Relaxed structures: P21/m HfS3(001) on Fd-3m Ge(111)

4 cells of HfS3(001) on 5 of Ge(111), with [010] along [1-21]; the film is strained by −1.9% and −3.5% in the plane and +2.1% along its normal. The learned potential PET-MAD placed the film on the substrate, for up to three pairs of terminations. DFT then relaxed up to 6 Å on each side of the interface, with the rest of the substrate held and the rest of the film rigid, and the same atoms of each slab alone.

The interface (70 Ge, 5 H, 24 Hf and 72 S atoms), relaxed in r2SCAN+rVV10:
171
Lattice="0 6.9296 0 -10.002 -3.4648 0 0 0 61.44" pbc="T T F"
H -7.991 -2.309 6.55
H -9.992 1.156 6.55
H -5.991 1.156 6.55
H -1.99 1.156 6.55
H -3.99 4.621 6.55
Ge -7.993 -2.308 8.092
Ge -9.993 1.157 8.092
Ge -5.992 1.157 8.092
Ge -1.992 1.157 8.092
Ge -3.992 4.622 8.092
Ge -9.994 -1.153 8.871
Ge -5.993 -1.153 8.871
Ge -7.994 2.312 8.871
Ge -3.993 2.312 8.871
Ge -1.992 5.776 8.871
Ge -9.995 -1.154 11.316
Ge -5.994 -1.154 11.316
Ge -7.994 2.31 11.316
Ge -3.993 2.311 11.316
Ge -1.993 5.775 11.316
Ge -7.995 0 12.138
Ge -3.994 0 12.138
Ge -9.995 3.465 12.138
Ge -5.994 3.465 12.138
Ge -1.993 3.465 12.138
Ge -8.002 0 14.587
Ge -4.001 0 14.587
Ge 0 0 14.587
Ge -6.001 3.465 14.587
Ge -2 3.465 14.587
Ge -8.002 -2.31 15.404
Ge -6.001 1.155 15.404
Ge -2 1.155 15.404
Ge -4.001 4.62 15.404
Ge 0 4.62 15.404
Ge -8.002 -2.31 17.854
Ge -6.001 1.155 17.854
Ge -2 1.155 17.854
Ge -4.001 4.62 17.854
Ge 0 4.62 17.854
Ge -6.001 -1.155 18.67
Ge -8.002 2.31 18.67
Ge -4.001 2.31 18.67
Ge 0 2.31 18.67
Ge -2 5.775 18.67
Ge -6.001 -1.155 21.12
Ge -8.002 2.31 21.12
Ge -4.001 2.31 21.12
Ge 0 2.31 21.12
Ge -2 5.775 21.12
Ge -8.002 0 21.937
Ge -4.001 0 21.937
Ge 0 0 21.937
Ge -6.001 3.465 21.937
Ge -2 3.465 21.937
Ge -8.002 0.005 24.385
Ge -3.977 -0.006 24.391
Ge -0.015 -0.002 24.39
Ge -5.984 3.468 24.387
Ge -1.994 3.469 24.407
Ge -8.005 -2.316 25.156
Ge -5.98 1.146 25.167
Ge -9.992 1.164 25.236
Ge -3.989 4.627 25.247
Ge -1.995 1.167 25.254
Ge -7.955 -2.273 27.587
Ge -5.975 1.179 27.599
Ge -9.958 1.214 27.713
Ge -1.974 1.219 27.741
Ge -4.039 4.677 27.727
Ge -9.91 -1.112 28.435
Ge -7.908 2.377 28.431
Ge -6.06 -1.078 28.531
Ge -4.022 2.358 28.462
Ge -1.998 5.818 28.47
S -7.167 -0.98 30.646
S -7.122 2.492 30.605
S -4.442 2.493 30.724
S -9.748 -0.972 30.78
S -4.383 -0.937 30.826
S -9.695 2.517 30.774
S -1.967 2.525 30.815
S -1.885 5.97 30.812
Hf -8.325 -2.703 32.172
Hf -8.32 0.781 32.172
Hf -3.226 0.776 32.25
Hf -3.239 4.253 32.247
S -5.788 0.782 33.173
S -0.775 0.772 33.21
S -5.788 4.224 33.167
S -0.774 4.237 33.208
S -8.284 -0.961 34.088
S -8.281 2.501 34.091
S -3.289 2.511 34.142
S -3.27 -0.955 34.151
Hf -5.784 -0.961 35.07
Hf -5.784 2.503 35.07
Hf -0.782 2.503 35.07
Hf -0.782 5.968 35.07
S -9.75 -2.705 36.663
S -9.75 0.76 36.663
S -6.826 0.789 36.66
S -4.749 0.76 36.663
S -1.825 0.789 36.66
S -4.749 4.225 36.663
S -6.826 4.254 36.66
S -1.825 4.254 36.66
S -8.413 -0.974 39.776
S -5.487 -0.956 39.788
S -3.412 -0.974 39.776
S -8.413 2.491 39.776
S -5.487 2.509 39.788
S -3.412 2.491 39.776
S -0.486 2.509 39.788
S -0.486 5.974 39.788
Hf -9.445 -2.697 41.375
Hf -9.445 0.768 41.375
Hf -4.444 0.768 41.375
Hf -4.444 4.233 41.375
S -6.943 0.771 42.289
S -1.942 0.771 42.289
S -6.943 4.236 42.289
S -1.942 4.236 42.289
S -9.442 -0.964 43.263
S -4.441 -0.964 43.263
S -9.442 2.501 43.263
S -4.441 2.501 43.263
Hf -6.94 -0.961 44.179
Hf -6.94 2.503 44.179
Hf -1.939 2.503 44.179
Hf -1.939 5.968 44.179
S -7.982 -2.676 45.769
S -7.982 0.789 45.769
S -5.905 0.76 45.772
S -2.981 0.789 45.769
S -0.904 0.76 45.772
S -5.905 4.225 45.772
S -0.904 4.225 45.772
S -2.981 4.254 45.769
S -9.57 -0.974 48.885
S -6.644 -0.956 48.897
S -4.569 -0.974 48.885
S -9.57 2.491 48.885
S -6.644 2.509 48.897
S -4.569 2.491 48.885
S -1.643 2.509 48.897
S -1.643 5.974 48.897
Hf -5.601 0.768 50.484
Hf -0.6 0.768 50.484
Hf -5.601 4.233 50.484
Hf -0.6 4.233 50.484
S -8.1 -2.697 51.389
S -8.1 0.768 51.389
S -3.099 0.768 51.389
S -3.099 4.232 51.389
S -5.599 -0.965 52.363
S -5.599 2.5 52.363
S -0.598 2.5 52.363
S -0.598 5.965 52.363
Hf -8.1 -0.964 53.273
Hf -3.099 -0.964 53.273
Hf -8.1 2.501 53.273
Hf -3.099 2.501 53.273
S -9.145 -2.688 54.858
S -9.145 0.776 54.858
S -7.068 0.76 54.868
S -4.144 0.776 54.858
S -2.067 0.76 54.868
S -7.068 4.225 54.868
S -4.144 4.241 54.858
S -2.067 4.225 54.868

The strained slab of P21/m HfS3(001) alone (24 Hf and 72 S atoms), relaxed in r2SCAN+rVV10:
96
Lattice="0 6.9296 0 -10.002 -3.4648 0 0 0 38.4" pbc="T T F"
S -9.303 -0.944 7.099
S -7.221 -0.948 7.094
S -4.301 -0.945 7.098
S -9.303 2.52 7.099
S -7.221 2.517 7.094
S -4.301 2.52 7.098
S -2.221 2.517 7.093
S -2.221 5.982 7.093
Hf -8.26 -2.679 8.685
Hf -8.26 0.786 8.685
Hf -3.259 0.786 8.684
Hf -3.259 4.251 8.685
S -5.759 0.786 9.602
S -0.758 0.786 9.602
S -5.759 4.251 9.602
S -0.758 4.251 9.602
S -8.259 -0.946 10.579
S -3.258 -0.946 10.579
S -8.259 2.519 10.579
S -3.258 2.519 10.578
Hf -5.759 -0.947 11.495
Hf -5.759 2.518 11.495
Hf -0.758 2.518 11.495
Hf -0.758 5.982 11.495
S -9.725 -2.691 13.088
S -9.725 0.774 13.088
S -6.801 0.803 13.084
S -4.724 0.774 13.088
S -1.8 0.803 13.084
S -4.724 4.239 13.088
S -6.801 4.268 13.084
S -1.8 4.268 13.084
S -8.388 -0.96 16.201
S -3.387 -0.96 16.201
S -5.462 -0.942 16.212
S -8.388 2.505 16.201
S -5.462 2.523 16.212
S -3.387 2.505 16.201
S -0.461 2.523 16.212
S -0.461 5.988 16.212
Hf -9.42 -2.682 17.8
Hf -9.42 0.782 17.8
Hf -4.419 0.782 17.8
Hf -4.419 4.247 17.8
S -6.918 0.785 18.714
S -1.917 0.785 18.714
S -6.918 4.25 18.714
S -1.917 4.25 18.714
S -9.417 -0.95 19.688
S -4.416 -0.95 19.688
S -9.417 2.515 19.688
S -4.416 2.515 19.688
Hf -6.915 -0.947 20.604
Hf -6.915 2.518 20.604
Hf -1.914 2.518 20.604
Hf -1.914 5.982 20.604
S -7.958 -2.661 22.193
S -7.958 0.803 22.193
S -5.881 0.774 22.197
S -2.957 0.803 22.193
S -0.879 0.774 22.197
S -5.881 4.239 22.197
S -0.879 4.239 22.197
S -2.957 4.268 22.193
S -9.545 -0.96 25.31
S -4.544 -0.96 25.31
S -6.619 -0.942 25.321
S -9.545 2.505 25.31
S -6.619 2.523 25.321
S -4.544 2.505 25.31
S -1.618 2.523 25.321
S -1.618 5.988 25.321
Hf -5.576 0.782 26.909
Hf -0.575 0.782 26.909
Hf -5.576 4.247 26.909
Hf -0.575 4.247 26.909
S -8.075 -2.683 27.814
S -8.075 0.782 27.814
S -3.074 0.782 27.814
S -3.074 4.246 27.814
S -5.574 -0.951 28.788
S -5.574 2.514 28.788
S -0.573 2.514 28.788
S -0.573 5.979 28.788
Hf -8.075 -0.95 29.698
Hf -3.074 -0.95 29.698
Hf -8.075 2.515 29.698
Hf -3.074 2.515 29.698
S -9.12 -2.674 31.283
S -9.12 0.79 31.283
S -7.043 0.774 31.293
S -4.119 0.79 31.283
S -2.042 0.774 31.293
S -7.043 4.239 31.293
S -2.042 4.239 31.293
S -4.119 4.255 31.283
